Relaxed structures from a DFT study of an interstitial N2 molecule in amorphous In-Zn oxide (In:Zn = 1:5)

They can include metastable forms and reference structures, such as a clean host or a free molecule. Learned potentials proposed many of the starting structures, and made any amorphous part.

A periodic cell (In12N2O78Zn60), relaxed in r2SCAN:
152
Lattice="12.2209 0 0 0 12.2209 0 0 0 12.2209" pbc="T T T"
Zn 7.649 1.123 0.025
O 5.342 6.759 0.006
In 4.943 11.638 0.186
Zn 3.637 5.807 0.31
O 5.65 1.699 0.417
Zn 10.392 6.087 0.505
O 2.947 3.983 0.62
Zn 6.663 5.424 0.606
O 0.366 10.253 0.598
O 11.92 0.729 0.718
Zn 3.608 2.163 0.682
O 0.07 5.654 0.699
Zn 10.245 1.925 0.837
Zn 1.478 11.883 0.798
In 10.697 11.172 0.866
Zn 0.222 3.711 1.086
O 10.382 8.002 1.054
O 9.105 0.257 1.159
O 3.045 7.674 1.206
Zn 1.091 8.514 1.184
In 5.07 8.521 1.213
O 7.146 9.222 1.228
O 8.485 5.847 1.258
Zn 8.423 7.827 1.619
O 5.468 4.708 1.946
O 4.909 10.617 2.048
O 7.977 2.769 2.118
O 10.728 3.271 2.113
In 5.928 2.748 2.361
Zn 2.973 4.247 2.603
Zn 9.077 4.45 2.602
O 3.799 2.398 2.65
Zn 0.248 5.845 2.689
O 1.986 11.835 2.686
Zn 8.574 1.034 2.835
O 1.04 4.068 2.926
O 0.67 7.792 2.938
Zn 6.626 10.21 2.915
O 10.835 10.529 2.933
O 5.733 7.617 3.051
Zn 2.672 7.594 3.259
In 10.816 8.235 3.276
Zn 3.509 10.835 3.357
Zn 5.177 5.849 3.486
O 10.688 6.079 3.474
O 8.744 8.678 3.457
Zn 0.215 11.515 3.505
O 7.484 11.812 3.511
O 3.182 5.825 3.729
Zn 9.088 10.669 3.832
Zn 11.224 2.433 3.864
In 2.591 1.345 3.974
O 0.489 1.201 4.231
O 3.02 9.194 4.243
Zn 7.136 7.969 4.345
O 9.594 1.438 4.428
O 6.222 2.196 4.393
O 8.517 4.577 4.562
O 4.072 -0.001 4.719
Zn 6.069 0.239 4.726
Zn 8.081 2.719 4.834
Zn 1.118 4.067 4.911
O 6.368 9.726 4.928
O 5.281 4.931 5.209
Zn 10.332 5.201 5.163
O 2.734 3.015 5.352
Zn 4.769 3.083 5.424
O 11.475 3.638 5.445
Zn 4.62 9.13 5.44
O 0.393 10.838 5.352
O 10.896 8.267 5.512
O 9.288 10.911 5.742
Zn 7.087 5.191 5.807
Zn 3.426 5.732 5.807
Zn 1.908 9.813 5.797
O 1.251 5.748 5.909
Zn 0.23 7.273 5.877
Zn 0.74 0.446 6.047
O 7.445 7.11 6.041
Zn 11.022 10.103 6.259
O 4.184 7.445 6.386
In 9.417 0.61 6.472
Zn 9.289 7.564 6.569
O 6.317 12.114 6.634
O 8.353 2.307 6.762
O 3.517 10.15 6.844
In 7.43 10.349 6.797
O 11.374 0.982 7.047
In 4.218 12.127 7.03
O 10.062 5.802 7.105
O 2.271 0.747 7.159
O 4.762 2.124 7.157
Zn 11.54 2.909 7.247
O 1.279 8.357 7.157
Zn 5.894 7.31 7.282
Zn 9.035 4.087 7.568
O 7.13 4.373 7.609
Zn 6.596 2.401 7.697
In 2.804 2.755 7.702
O 3.126 4.904 7.662
Zn 1.159 5.283 7.823
Zn 3.182 8.417 7.774
O 8.992 9.107 7.769
O 6.117 9.175 7.948
O 11.576 10.588 8.083
O 0.869 3.373 8.297
O 8.402 11.781 8.462
Zn 0.025 0.174 8.617
Zn 0.122 8.825 8.56
O 10.228 3.198 8.799
O 5.532 6.354 8.956
Zn 7.725 8.381 9.027
Zn 3.689 5.938 9.163
Zn 6.984 5.177 9.34
O 0.087 5.817 9.347
In 10.296 6.431 9.264
O 4.689 11.802 9.267
O 8.287 6.61 9.442
In 9.905 10.593 9.372
Zn 6.676 12.216 9.414
O 7.067 1.903 9.548
O 3.712 8.192 9.6
Zn 5.057 9.861 9.596
N 1.623 10.064 9.598
Zn 9.245 1.627 9.657
O 10.919 8.415 9.731
O 1.345 0.751 9.833
O 10.728 0.365 9.988
Zn 11.669 3.918 9.957
Zn 3.22 0.696 10.102
O 3.79 2.616 10.069
N 1.92 10.717 10.431
Zn 5.61 7.489 10.503
O 6.747 9.05 10.517
Zn 5.678 2.727 10.713
O 2.698 5.595 10.754
Zn 2.344 3.63 10.929
O 10.222 5.139 11.005
Zn 12.214 1.225 11.082
O 6.771 4.35 11.121
Zn 0.849 6.159 11.172
Zn 8.674 4.112 11.283
Zn 2.848 8.473 11.331
O 0.481 3.145 11.42
O 6.814 11.755 11.427
O 9.071 2.278 11.545
O 0.97 8.055 11.481
O 9.707 10.178 11.464
Zn 11.269 8.742 11.639
O 4.318 9.73 11.712
Zn 7.771 10.063 11.814
O 3.104 0.443 12.185

A periodic cell (In12N2O78Zn60), relaxed in HSE06:
152
Lattice="12.2209 0 0 0 12.2209 0 0 0 12.2209" pbc="T T T"
O 3.137 0.414 0.002
O 5.325 6.772 0.011
Zn 7.681 1.074 0.061
Zn 3.612 5.841 0.325
In 4.962 11.633 0.252
O 5.724 1.644 0.513
Zn 10.362 6.085 0.482
Zn 3.669 2.225 0.577
Zn 6.668 5.454 0.615
O 0.368 10.233 0.609
O 11.971 0.704 0.68
O 2.898 4.056 0.671
O 0.046 5.678 0.668
Zn 10.299 1.887 0.798
In 10.725 11.168 0.836
Zn 1.519 11.853 0.822
O 10.387 8.005 1.043
Zn 0.216 3.743 1.075
O 9.153 0.247 1.184
O 3.034 7.676 1.237
Zn 1.089 8.492 1.184
In 5.069 8.515 1.239
O 7.153 9.206 1.209
O 8.494 5.856 1.276
Zn 8.44 7.833 1.621
O 5.502 4.679 1.945
O 10.717 3.257 2.073
O 4.947 10.607 2.095
O 7.969 2.753 2.164
In 5.919 2.729 2.383
O 3.778 2.378 2.605
Zn 2.941 4.217 2.63
Zn 9.044 4.428 2.591
Zn 0.207 5.868 2.66
O 2.01 11.776 2.706
Zn 8.584 1.026 2.846
O 1 4.102 2.918
Zn 6.672 10.185 2.905
O 10.832 10.514 2.907
O 5.756 7.58 3.04
O 0.652 7.802 2.95
Zn 2.654 7.582 3.268
In 10.805 8.242 3.284
Zn 3.543 10.805 3.391
Zn 5.166 5.817 3.467
O 10.681 6.111 3.497
O 8.74 8.695 3.46
Zn 0.23 11.459 3.474
O 7.499 11.794 3.52
O 3.182 5.813 3.74
Zn 11.2 2.418 3.836
Zn 9.12 10.687 3.846
In 2.592 1.307 3.921
O 0.483 1.183 4.149
Zn 7.145 7.939 4.338
O 3.019 9.172 4.271
O 6.204 2.179 4.401
O 9.577 1.437 4.456
O 8.494 4.588 4.561
O 4.084 0.007 4.721
Zn 6.082 0.227 4.73
Zn 8.069 2.727 4.821
Zn 1.072 4.097 4.878
O 6.348 9.688 4.91
O 5.281 4.912 5.21
Zn 10.301 5.202 5.163
O 2.703 3.001 5.269
O 0.371 10.787 5.321
Zn 4.764 3.068 5.423
O 11.444 3.632 5.411
O 10.872 8.268 5.537
Zn 4.606 9.09 5.463
Zn 7.08 5.2 5.819
Zn 3.425 5.721 5.795
Zn 1.914 9.83 5.826
O 9.263 10.937 5.764
O 1.232 5.755 5.902
Zn 0.234 7.301 5.875
Zn 0.621 0.421 5.951
O 7.445 7.122 6.06
Zn 10.997 10.112 6.27
O 4.181 7.412 6.423
In 9.339 0.63 6.516
Zn 9.277 7.58 6.625
O 6.341 12.074 6.647
In 7.399 10.29 6.709
O 8.28 2.335 6.753
O 3.533 10.146 6.855
O 2.211 0.675 7.008
O 11.323 0.958 7.035
In 4.214 12.12 7.015
O 10.044 5.797 7.119
O 4.681 2.104 7.174
Zn 11.46 2.888 7.201
O 1.293 8.347 7.171
Zn 5.89 7.29 7.314
In 2.642 2.677 7.467
Zn 8.988 4.08 7.594
O 7.094 4.421 7.644
O 3.1 4.792 7.616
Zn 6.528 2.475 7.739
Zn 1.141 5.263 7.8
Zn 3.189 8.397 7.798
O 8.979 9.202 7.796
O 6.134 9.166 7.917
O 11.619 10.586 8.076
O 0.813 3.356 8.2
Zn 0.108 0.199 8.577
Zn 0.135 8.825 8.562
O 8.546 12.01 8.58
O 10.199 3.162 8.789
O 5.488 6.36 8.999
Zn 7.72 8.435 9.049
Zn 3.754 5.668 9.145
O 4.708 11.843 9.226
O 0.082 5.79 9.334
In 10.302 6.429 9.262
Zn 6.689 0.066 9.43
Zn 6.998 5.25 9.383
O 8.305 6.664 9.373
In 9.968 10.637 9.367
Zn 5.06 9.924 9.533
Zn 9.344 1.505 9.628
O 6.987 1.964 9.561
O 3.743 8.357 9.616
N 1.628 10.135 9.618
O 1.474 0.876 9.725
O 10.933 8.396 9.723
Zn 11.649 3.903 9.921
O 10.903 0.316 10.02
Zn 3.316 0.754 10.15
O 3.874 2.618 10.515
Zn 5.483 7.561 10.509
O 6.692 9.082 10.499
N 1.838 10.776 10.475
O 2.709 5.614 10.721
Zn 5.773 2.764 10.843
Zn 2.314 3.677 10.989
O 10.202 5.139 10.972
Zn 0.145 1.214 11.06
O 6.851 4.394 11.149
Zn 0.853 6.181 11.141
Zn 8.721 4.014 11.244
Zn 2.85 8.536 11.338
O 0.459 3.164 11.4
O 9.707 10.194 11.438
O 6.801 11.752 11.43
O 9.102 2.187 11.501
O 0.988 8.068 11.465
Zn 11.271 8.743 11.631
O 4.304 9.741 11.818
Zn 7.755 10.054 11.791
